Relaxed structures from a DFT study of the etch step (*N)3Si(NH2) + HCl(g) → (*N)3SiCl + NH3(g) (HCl replacing NH2) on amorphous Si3N4 with 4.3 NH2 and 4.3 NH per nm²

They can include metastable forms, forms that only their symmetry keeps from distorting, and reference structures, such as a clean host or a free molecule. Many lattices were held, and may come from another functional. Learned potentials proposed many of the starting structures, and made any amorphous part.

A slab (1 Cl, 29 H, 46 N and 31 Si atoms), relaxed in r2SCAN+rVV10 with the first 39 atoms held:
107
Lattice="10.7284 0 0 0.5929 10.8538 0 0 0 25" pbc="T T F"
H 2.188 4.547 6
H 5.754 2.33 6.18
H 10.494 4.261 6.169
H 3.997 7.335 6.398
H 6.981 8.052 6.418
H 3.483 2.948 6.589
H 6.258 10.457 6.727
H 5.228 4.859 6.786
Si 1.007 4.577 6.898
H 1.956 8.568 7.009
H 10.335 1.802 7.179
N 3.734 6.919 7.282
Si 5.192 1.868 7.478
N 3.711 2.662 7.536
N 8.811 6.255 7.483
H 2.967 10.382 7.474
N 5.474 0.144 7.553
H 8.732 0.884 7.606
H 11.187 8.916 7.608
N 0.959 6.191 7.706
Si 7.428 7.49 7.714
N 8.138 0.096 7.828
Si 4.791 5.75 7.882
Si 2.231 7.385 7.867
N 10.335 8.554 8.019
N 1.193 3.546 8.275
Si 10.277 6.88 8.401
N 3.258 10.443 8.433
Si 10.619 2.415 8.501
N 6.178 6.616 8.522
Si 6.697 0.455 8.707
N 6.376 2.136 8.839
Si 2.889 3.427 8.774
Si 9.291 9.658 8.783
Si 8.696 4.95 8.914
N 7.897 8.588 8.904
N 9.094 3.269 8.985
N 3.942 4.813 9.137
N 2.371 7.853 9.543
Si 2.257 0.793 9.623
N 0.539 1.138 9.559
Si 3.484 9.263 9.629
Si 7.493 3.029 9.841
N 9.789 5.968 9.781
N 7.273 4.74 9.892
N 3.085 2.253 9.993
N 4.977 8.625 9.995
Si 6.637 8.919 10.037
Si 6.422 6.196 10.215
N 7.096 10.533 10.344
N 9.645 10.533 10.319
Si 3.909 5.084 10.822
N 3.409 10.55 10.824
Si 10.517 0.309 10.915
Si 1.958 7.044 11.072
N 7.021 7.594 11.105
N 2.273 5.327 11.229
N 5.01 6.269 11.246
Si 10.025 5.754 11.439
N 7.768 2.471 11.473
Si 8.42 10.358 11.508
Si 3.596 2.433 11.646
N 4.577 3.782 11.633
Si 4.708 7.932 11.604
N 0.946 9.716 11.645
N 11.101 7.067 11.705
N 10.502 4.13 11.799
N 3.031 7.958 12.127
N 4.713 1.267 12.266
N 10.454 1.401 12.261
Si 9.429 2.797 12.271
Si 4.361 10.698 12.287
Si 1.434 4.235 12.359
Si 10.628 8.564 12.383
N 8.954 8.877 12.375
N 2.125 2.643 12.54
H 5.036 4.011 12.509
N 8.722 6.043 12.508
Si 7.912 7.523 12.545
Si 6.426 1.785 12.551
N 5.249 9.265 12.59
Si 2.156 9.326 12.809
N 7.371 0.398 12.912
H 8.618 5.359 13.251
Si 1.246 1.337 13.415
N 2.935 10.778 13.358
H 5.724 9.095 13.472
H 7.732 10.632 13.68
N 6.191 2.871 13.849
N 9.075 3.266 13.915
N 1.473 5.041 13.89
H 1.871 5.97 13.87
N 0.872 8.705 13.857
N 7.039 7.652 14.044
H 6.896 3.524 14.154
H 6.404 6.894 14.269
H 9.748 0.797 14.403
H 9.855 3.719 14.385
H 8.602 2.633 14.547
H 5.388 2.79 14.454
H 0.993 7.915 14.479
H 0.568 10.29 14.513
N 10.683 0.482 14.65
H 1.844 4.506 14.666
H 7.636 7.814 14.846
Cl 1.888 2.294 15.386
H 0.163 0.7 15.62

A slab (1 Cl, 29 H, 46 N and 31 Si atoms), relaxed in r2SCAN+rVV10 with the first 39 atoms held:
107
Lattice="10.7284 0 0 0.5929 10.8538 0 0 0 25" pbc="T T F"
H 2.188 4.547 6
H 5.754 2.33 6.18
H 10.494 4.261 6.169
H 3.997 7.335 6.398
H 6.981 8.052 6.418
H 3.483 2.948 6.589
H 6.258 10.457 6.727
H 5.228 4.859 6.786
Si 1.007 4.577 6.898
H 1.956 8.568 7.009
H 10.335 1.802 7.179
N 3.734 6.919 7.282
Si 5.192 1.868 7.478
N 3.711 2.662 7.536
N 8.811 6.255 7.483
H 2.967 10.382 7.474
N 5.474 0.144 7.553
H 8.732 0.884 7.606
H 11.187 8.916 7.608
N 0.959 6.191 7.706
Si 7.428 7.49 7.714
N 8.138 0.096 7.828
Si 4.791 5.75 7.882
Si 2.231 7.385 7.867
N 10.335 8.554 8.019
N 1.193 3.546 8.275
Si 10.277 6.88 8.401
N 3.258 10.443 8.433
Si 10.619 2.415 8.501
N 6.178 6.616 8.522
Si 6.697 0.455 8.707
N 6.376 2.136 8.839
Si 2.889 3.427 8.774
Si 9.291 9.658 8.783
Si 8.696 4.95 8.914
N 7.897 8.588 8.904
N 9.094 3.269 8.985
N 3.942 4.813 9.137
N 2.371 7.853 9.543
Si 2.267 0.795 9.618
N 0.545 1.143 9.565
Si 3.489 9.259 9.628
Si 7.497 3.029 9.839
N 9.793 5.973 9.784
N 7.273 4.74 9.89
N 3.073 2.266 10.008
N 4.981 8.623 9.998
Si 6.639 8.916 10.041
Si 6.425 6.2 10.219
N 7.101 10.532 10.341
N 9.645 10.54 10.306
Si 3.922 5.088 10.825
N 3.435 10.558 10.806
Si 10.527 0.27 10.891
Si 1.969 7.055 11.098
N 7.025 7.593 11.109
N 5.01 6.278 11.244
N 2.295 5.331 11.269
Si 10.021 5.745 11.439
N 7.794 2.459 11.461
Si 8.427 10.342 11.501
Si 3.656 2.448 11.634
N 4.632 3.79 11.611
Si 4.713 7.937 11.617
N 0.969 9.679 11.592
N 10.516 4.112 11.783
N 0.386 7.038 11.759
N 3.036 7.983 12.141
N 4.742 1.268 12.253
N 10.491 1.356 12.278
Si 9.436 2.78 12.275
N 8.972 8.861 12.322
Si 4.387 10.701 12.261
Si 1.431 4.253 12.379
Si 10.638 8.569 12.39
H 5.112 4.008 12.481
N 8.703 6.016 12.497
Si 6.462 1.764 12.553
N 2.215 2.701 12.604
Si 7.926 7.521 12.553
N 5.256 9.272 12.593
Si 2.143 9.356 12.822
N 7.388 0.373 12.896
Si 1.284 1.373 13.213
H 8.607 5.349 13.255
N 2.937 10.822 13.302
H 5.777 9.108 13.45
H 7.939 10.679 13.749
N 6.227 2.881 13.827
N 9.068 3.242 13.91
N 0.847 8.808 13.858
N 1.337 4.9 13.98
H 1.198 5.9 14.049
N 7.14 7.723 14.067
H 7.023 3.393 14.186
H 9.884 3.694 14.322
H 8.822 2.467 14.516
H 5.502 2.702 14.506
H 6.705 6.945 14.542
H 2.054 4.6 14.628
H 0.962 8.118 14.589
H 7.613 8.35 14.717
H 9.857 9.814 15.039
Cl 0.79 1.68 15.21
N 9.01 9.897 15.607
H 8.372 0.017 15.894
H 9.195 9.375 16.459

A slab (1 Cl, 29 H, 46 N and 31 Si atoms), relaxed in r2SCAN+rVV10 with the first 39 atoms held:
107
Lattice="10.7284 0 0 0.5929 10.8538 0 0 0 25" pbc="T T F"
H 2.188 4.547 6
H 5.754 2.33 6.18
H 10.494 4.261 6.169
H 3.997 7.335 6.398
H 6.981 8.052 6.418
H 3.483 2.948 6.589
H 6.258 10.457 6.727
H 5.228 4.859 6.786
Si 1.007 4.577 6.898
H 1.956 8.568 7.009
H 10.335 1.802 7.179
N 3.734 6.919 7.282
Si 5.192 1.868 7.478
N 3.711 2.662 7.536
N 8.811 6.255 7.483
H 2.967 10.382 7.474
N 5.474 0.144 7.553
H 8.732 0.884 7.606
H 11.187 8.916 7.608
N 0.959 6.191 7.706
Si 7.428 7.49 7.714
N 8.138 0.096 7.828
Si 4.791 5.75 7.882
Si 2.231 7.385 7.867
N 10.335 8.554 8.019
N 1.193 3.546 8.275
Si 10.277 6.88 8.401
N 3.258 10.443 8.433
Si 10.619 2.415 8.501
N 6.178 6.616 8.522
Si 6.697 0.455 8.707
N 6.376 2.136 8.839
Si 2.889 3.427 8.774
Si 9.291 9.658 8.783
Si 8.696 4.95 8.914
N 7.897 8.588 8.904
N 9.094 3.269 8.985
N 3.942 4.813 9.137
N 2.371 7.853 9.543
N 0.531 1.122 9.545
Si 2.247 0.784 9.62
Si 3.493 9.258 9.629
Si 7.507 3.025 9.839
N 9.798 5.967 9.781
N 7.272 4.736 9.888
N 3.012 2.28 10.038
N 4.985 8.624 9.999
Si 6.644 8.914 10.044
Si 6.429 6.198 10.216
N 7.104 10.529 10.344
N 9.646 10.511 10.317
Si 3.921 5.104 10.825
N 3.439 10.562 10.804
Si 10.53 0.252 10.889
Si 1.966 7.074 11.1
N 7.044 7.584 11.097
N 5.016 6.286 11.244
N 2.297 5.35 11.265
N 7.824 2.445 11.445
Si 10.034 5.744 11.435
Si 8.425 10.328 11.513
Si 3.708 2.438 11.599
N 4.628 3.805 11.607
Si 4.707 7.944 11.617
N 0.969 9.669 11.604
N 10.555 4.108 11.775
N 0.384 7.047 11.759
N 3.039 7.991 12.14
N 4.764 1.265 12.233
N 10.528 1.367 12.242
Si 9.457 2.781 12.27
Si 4.39 10.704 12.265
Si 1.426 4.34 12.42
Si 10.636 8.57 12.425
N 8.959 8.85 12.373
H 5.142 3.992 12.469
N 8.722 6 12.494
Si 7.922 7.491 12.548
Si 6.492 1.785 12.561
N 5.272 9.276 12.585
N 2.288 2.741 12.737
Si 2.148 9.357 12.839
N 7.407 0.384 12.899
H 8.628 5.317 13.242
Si 1.223 1.335 13.294
N 2.945 10.825 13.299
H 5.753 9.105 13.464
H 2.815 2.935 13.676
H 7.896 10.686 13.74
N 6.257 2.922 13.783
N 9.073 3.266 13.883
N 0.859 8.819 13.87
N 1.365 4.992 13.991
N 7.036 7.612 14.031
H 7.002 3.54 14.07
H 1.256 5.995 14.06
H 6.432 6.838 14.283
H 5.455 2.897 14.417
H 9.926 3.559 14.36
H 8.632 2.561 14.465
H 2.02 4.639 14.69
H 0.935 8.215 14.677
H 7.592 7.861 14.84
N 0.728 1.766 14.853
H 10.709 1.224 15.263
H 1.479 1.939 15.519
Cl 3.579 3.141 15.455

A slab (1 Cl, 26 H, 45 N and 31 Si atoms), relaxed in r2SCAN+rVV10 with the first 39 atoms held:
103
Lattice="10.7284 0 0 0.5929 10.8538 0 0 0 25" pbc="T T F"
H 2.188 4.547 6
H 5.754 2.33 6.18
H 10.494 4.261 6.169
H 3.997 7.335 6.398
H 6.981 8.052 6.418
H 3.483 2.948 6.589
H 6.258 10.457 6.727
H 5.228 4.859 6.786
Si 1.007 4.577 6.898
H 1.956 8.568 7.009
H 10.335 1.802 7.179
N 3.734 6.919 7.282
Si 5.192 1.868 7.478
N 3.711 2.662 7.536
N 8.811 6.255 7.483
H 2.967 10.382 7.474
N 5.474 0.144 7.553
H 8.732 0.884 7.606
H 11.187 8.916 7.608
N 0.959 6.191 7.706
Si 7.428 7.49 7.714
N 8.138 0.096 7.828
Si 4.791 5.75 7.882
Si 2.231 7.385 7.867
N 10.335 8.554 8.019
N 1.193 3.546 8.275
Si 10.277 6.88 8.401
N 3.258 10.443 8.433
Si 10.619 2.415 8.501
N 6.178 6.616 8.522
Si 6.697 0.455 8.707
N 6.376 2.136 8.839
Si 2.889 3.427 8.774
Si 9.291 9.658 8.783
Si 8.696 4.95 8.914
N 7.897 8.588 8.904
N 9.094 3.269 8.985
N 3.942 4.813 9.137
N 2.371 7.853 9.543
Si 2.262 0.794 9.618
N 0.539 1.137 9.565
Si 3.487 9.26 9.627
Si 7.499 3.028 9.838
N 9.795 5.97 9.783
N 7.274 4.74 9.892
N 3.07 2.265 10.006
N 4.98 8.624 9.995
Si 6.638 8.917 10.038
Si 6.424 6.199 10.215
N 7.101 10.531 10.344
N 9.645 10.522 10.316
Si 3.919 5.093 10.825
N 3.432 10.558 10.805
Si 10.527 0.261 10.899
Si 1.964 7.063 11.1
N 7.032 7.59 11.099
N 5.012 6.282 11.246
N 2.293 5.339 11.269
Si 10.031 5.744 11.439
N 7.797 2.457 11.457
Si 8.424 10.334 11.511
Si 3.653 2.451 11.631
N 4.628 3.794 11.608
Si 4.702 7.942 11.611
N 0.966 9.673 11.604
N 10.521 4.11 11.78
N 11.11 7.046 11.759
N 3.036 7.987 12.142
N 4.742 1.271 12.247
N 10.495 1.354 12.278
Si 9.443 2.777 12.275
Si 4.385 10.704 12.258
Si 1.435 4.257 12.382
Si 10.637 8.57 12.421
N 8.96 8.858 12.368
Si 6.459 1.775 12.546
H 5.107 4.008 12.481
N 8.724 6.02 12.506
Si 7.919 7.507 12.541
N 2.216 2.703 12.601
N 5.261 9.275 12.585
Si 2.142 9.357 12.837
N 7.388 0.384 12.897
Si 1.287 1.376 13.218
H 8.568 5.32 13.223
N 2.942 10.824 13.304
H 5.778 9.117 13.446
H 7.899 10.686 13.739
N 6.223 2.898 13.816
N 9.068 3.238 13.908
N 0.859 8.807 13.867
N 1.349 4.913 13.976
N 7.038 7.641 14.032
H 1.249 5.918 14.051
H 7.032 3.383 14.185
H 9.872 3.713 14.318
H 6.401 6.885 14.26
H 8.842 2.459 14.518
H 5.505 2.708 14.5
H 2.022 4.571 14.648
H 0.938 8.19 14.662
H 7.622 7.823 14.84
Cl 0.812 1.707 15.208

A slab (1 Cl, 26 H, 45 N and 31 Si atoms), relaxed in r2SCAN+rVV10 with the first 39 atoms held:
103
Lattice="10.7284 0 0 0.5929 10.8538 0 0 0 25" pbc="T T F"
H 2.188 4.547 6
H 5.754 2.33 6.18
H 10.494 4.261 6.169
H 3.997 7.335 6.398
H 6.981 8.052 6.418
H 3.483 2.948 6.589
H 6.258 10.457 6.727
H 5.228 4.859 6.786
Si 1.007 4.577 6.898
H 1.956 8.568 7.009
H 10.335 1.802 7.179
N 3.734 6.919 7.282
Si 5.192 1.868 7.478
N 3.711 2.662 7.536
N 8.811 6.255 7.483
H 2.967 10.382 7.474
N 5.474 0.144 7.553
H 8.732 0.884 7.606
H 11.187 8.916 7.608
N 0.959 6.191 7.706
Si 7.428 7.49 7.714
N 8.138 0.096 7.828
Si 4.791 5.75 7.882
Si 2.231 7.385 7.867
N 10.335 8.554 8.019
N 1.193 3.546 8.275
Si 10.277 6.88 8.401
N 3.258 10.443 8.433
Si 10.619 2.415 8.501
N 6.178 6.616 8.522
Si 6.697 0.455 8.707
N 6.376 2.136 8.839
Si 2.889 3.427 8.774
Si 9.291 9.658 8.783
Si 8.696 4.95 8.914
N 7.897 8.588 8.904
N 9.094 3.269 8.985
N 3.942 4.813 9.137
N 2.371 7.853 9.543
Si 2.262 0.795 9.618
N 0.539 1.137 9.565
Si 3.486 9.259 9.627
Si 7.499 3.028 9.838
N 9.795 5.97 9.783
N 7.274 4.739 9.892
N 3.07 2.265 10.006
N 4.98 8.624 9.995
Si 6.638 8.917 10.038
Si 6.424 6.198 10.215
N 7.101 10.531 10.344
N 9.644 10.521 10.317
Si 3.919 5.093 10.824
N 3.432 10.558 10.805
Si 10.527 0.261 10.899
Si 1.964 7.063 11.1
N 7.032 7.59 11.099
N 5.012 6.282 11.246
N 2.293 5.339 11.267
Si 10.032 5.744 11.439
N 7.797 2.457 11.457
Si 8.424 10.334 11.511
Si 3.653 2.45 11.631
N 4.628 3.794 11.608
Si 4.703 7.942 11.612
N 0.966 9.673 11.604
N 10.522 4.109 11.779
N 11.11 7.046 11.758
N 3.036 7.987 12.142
N 4.742 1.271 12.247
N 10.494 1.354 12.279
Si 9.444 2.777 12.275
Si 4.386 10.704 12.258
Si 1.436 4.257 12.381
Si 10.636 8.569 12.422
N 8.96 8.857 12.37
Si 6.46 1.775 12.546
H 5.105 4.008 12.481
N 8.725 6.02 12.505
Si 7.918 7.505 12.541
N 2.216 2.703 12.6
N 5.261 9.275 12.586
Si 2.142 9.357 12.837
N 7.388 0.384 12.897
Si 1.287 1.376 13.218
H 8.565 5.317 13.219
N 2.942 10.824 13.304
H 5.776 9.117 13.448
H 7.898 10.686 13.739
N 6.223 2.899 13.815
N 9.067 3.241 13.907
N 0.859 8.807 13.868
N 1.354 4.919 13.974
H 1.269 5.924 14.047
N 7.033 7.632 14.03
H 7.032 3.384 14.184
H 6.39 6.876 14.243
H 9.871 3.718 14.315
H 8.844 2.463 14.52
H 5.507 2.708 14.501
H 2.018 4.566 14.65
H 0.938 8.189 14.662
H 7.618 7.79 14.842
Cl 0.816 1.712 15.208

A slab (1 Cl, 26 H, 45 N and 31 Si atoms), relaxed in r2SCAN+rVV10 with the first 39 atoms held:
103
Lattice="10.7284 0 0 0.5929 10.8538 0 0 0 25" pbc="T T F"
H 2.188 4.547 6
H 5.754 2.33 6.18
H 10.494 4.261 6.169
H 3.997 7.335 6.398
H 6.981 8.052 6.418
H 3.483 2.948 6.589
H 6.258 10.457 6.727
H 5.228 4.859 6.786
Si 1.007 4.577 6.898
H 1.956 8.568 7.009
H 10.335 1.802 7.179
N 3.734 6.919 7.282
Si 5.192 1.868 7.478
N 3.711 2.662 7.536
N 8.811 6.255 7.483
H 2.967 10.382 7.474
N 5.474 0.144 7.553
H 8.732 0.884 7.606
H 11.187 8.916 7.608
N 0.959 6.191 7.706
Si 7.428 7.49 7.714
N 8.138 0.096 7.828
Si 4.791 5.75 7.882
Si 2.231 7.385 7.867
N 10.335 8.554 8.019
N 1.193 3.546 8.275
Si 10.277 6.88 8.401
N 3.258 10.443 8.433
Si 10.619 2.415 8.501
N 6.178 6.616 8.522
Si 6.697 0.455 8.707
N 6.376 2.136 8.839
Si 2.889 3.427 8.774
Si 9.291 9.658 8.783
Si 8.696 4.95 8.914
N 7.897 8.588 8.904
N 9.094 3.269 8.985
N 3.942 4.813 9.137
N 2.371 7.853 9.543
Si 2.261 0.792 9.62
N 0.539 1.146 9.577
Si 3.492 9.257 9.627
Si 7.493 3.033 9.842
N 9.794 5.963 9.785
N 7.271 4.743 9.883
N 3.077 2.262 9.996
N 4.983 8.616 10.002
Si 6.641 8.909 10.043
Si 6.427 6.199 10.216
N 7.098 10.526 10.348
N 9.64 10.528 10.314
Si 3.928 5.093 10.825
N 3.43 10.552 10.805
Si 10.516 0.272 10.905
Si 1.968 7.064 11.092
N 7.056 7.578 11.1
N 5.018 6.282 11.249
N 2.302 5.343 11.267
Si 10.044 5.74 11.436
N 7.773 2.497 11.473
Si 8.418 10.317 11.51
Si 3.656 2.448 11.614
N 4.635 3.794 11.621
Si 4.7 7.938 11.623
N 0.972 9.69 11.606
N 0.385 7.053 11.732
N 10.531 4.107 11.81
N 3.032 7.983 12.145
N 4.742 1.264 12.202
N 10.469 1.357 12.305
Si 9.414 2.78 12.29
Si 4.387 10.702 12.252
Si 1.454 4.271 12.386
Si 10.651 8.568 12.405
N 8.984 8.862 12.355
H 5.076 4.034 12.506
N 8.717 6.002 12.508
Si 7.943 7.516 12.543
Si 6.448 1.757 12.563
N 2.211 2.695 12.568
N 5.246 9.268 12.595
Si 2.143 9.358 12.838
N 7.289 0.307 12.882
Si 1.291 1.381 13.196
N 2.939 10.83 13.305
H 8.98 5.651 13.424
H 5.835 9.154 13.411
H 7.788 0.175 13.751
N 6.119 2.76 13.927
N 8.912 3.036 13.924
N 1.48 5.04 13.932
N 0.864 8.788 13.862
H 8.409 3.906 14.044
H 2.005 5.902 13.994
N 7.122 7.654 14.051
H 5.253 2.52 14.393
H 6.625 6.867 14.443
H 6.877 2.857 14.586
H 9.651 2.976 14.615
H 0.959 8.089 14.586
H 1.643 4.46 14.743
H 7.553 8.211 14.774
Cl 0.854 1.799 15.195

A slab (1 Cl, 26 H, 45 N and 31 Si atoms), relaxed in r2SCAN+rVV10 with the first 39 atoms held:
103
Lattice="10.7284 0 0 0.5929 10.8538 0 0 0 25" pbc="T T F"
H 2.188 4.547 6
H 5.754 2.33 6.18
H 10.494 4.261 6.169
H 3.997 7.335 6.398
H 6.981 8.052 6.418
H 3.483 2.948 6.589
H 6.258 10.457 6.727
H 5.228 4.859 6.786
Si 1.007 4.577 6.898
H 1.956 8.568 7.009
H 10.335 1.802 7.179
N 3.734 6.919 7.282
Si 5.192 1.868 7.478
N 3.711 2.662 7.536
N 8.811 6.255 7.483
H 2.967 10.382 7.474
N 5.474 0.144 7.553
H 8.732 0.884 7.606
H 11.187 8.916 7.608
N 0.959 6.191 7.706
Si 7.428 7.49 7.714
N 8.138 0.096 7.828
Si 4.791 5.75 7.882
Si 2.231 7.385 7.867
N 10.335 8.554 8.019
N 1.193 3.546 8.275
Si 10.277 6.88 8.401
N 3.258 10.443 8.433
Si 10.619 2.415 8.501
N 6.178 6.616 8.522
Si 6.697 0.455 8.707
N 6.376 2.136 8.839
Si 2.889 3.427 8.774
Si 9.291 9.658 8.783
Si 8.696 4.95 8.914
N 7.897 8.588 8.904
N 9.094 3.269 8.985
N 3.942 4.813 9.137
N 2.371 7.853 9.543
Si 2.262 0.795 9.618
N 0.539 1.136 9.564
Si 3.487 9.259 9.627
Si 7.499 3.028 9.838
N 9.795 5.97 9.783
N 7.274 4.739 9.892
N 3.07 2.265 10.006
N 4.98 8.624 9.995
Si 6.638 8.917 10.038
Si 6.424 6.198 10.215
N 7.101 10.531 10.344
N 9.645 10.522 10.316
Si 3.919 5.093 10.825
N 3.432 10.558 10.805
Si 10.527 0.262 10.899
Si 1.964 7.063 11.1
N 7.034 7.589 11.098
N 5.012 6.282 11.246
N 2.293 5.339 11.268
Si 10.032 5.744 11.439
N 7.797 2.457 11.457
Si 8.424 10.335 11.511
Si 3.653 2.45 11.631
N 4.628 3.794 11.608
Si 4.703 7.942 11.612
N 0.967 9.673 11.604
N 10.522 4.109 11.78
N 11.11 7.046 11.759
N 3.036 7.987 12.141
N 4.742 1.271 12.247
N 10.494 1.354 12.279
Si 9.443 2.777 12.275
Si 4.386 10.704 12.257
Si 1.436 4.257 12.382
Si 10.636 8.57 12.421
N 8.96 8.858 12.369
Si 6.46 1.775 12.545
H 5.106 4.008 12.481
N 8.724 6.019 12.505
Si 7.919 7.506 12.541
N 2.217 2.703 12.602
N 5.263 9.275 12.585
Si 2.143 9.357 12.837
N 7.388 0.385 12.897
Si 1.287 1.375 13.218
H 8.569 5.319 13.222
N 2.943 10.823 13.304
H 5.771 9.115 13.45
H 7.897 10.686 13.738
N 6.222 2.899 13.815
N 9.066 3.24 13.907
N 0.858 8.809 13.867
N 1.35 4.914 13.977
N 7.037 7.633 14.032
H 1.253 5.918 14.052
H 7.031 3.384 14.185
H 9.871 3.713 14.318
H 6.413 6.867 14.26
H 8.838 2.461 14.517
H 5.505 2.707 14.5
H 2.021 4.569 14.649
H 0.937 8.191 14.661
H 7.621 7.819 14.839
Cl 0.812 1.708 15.207
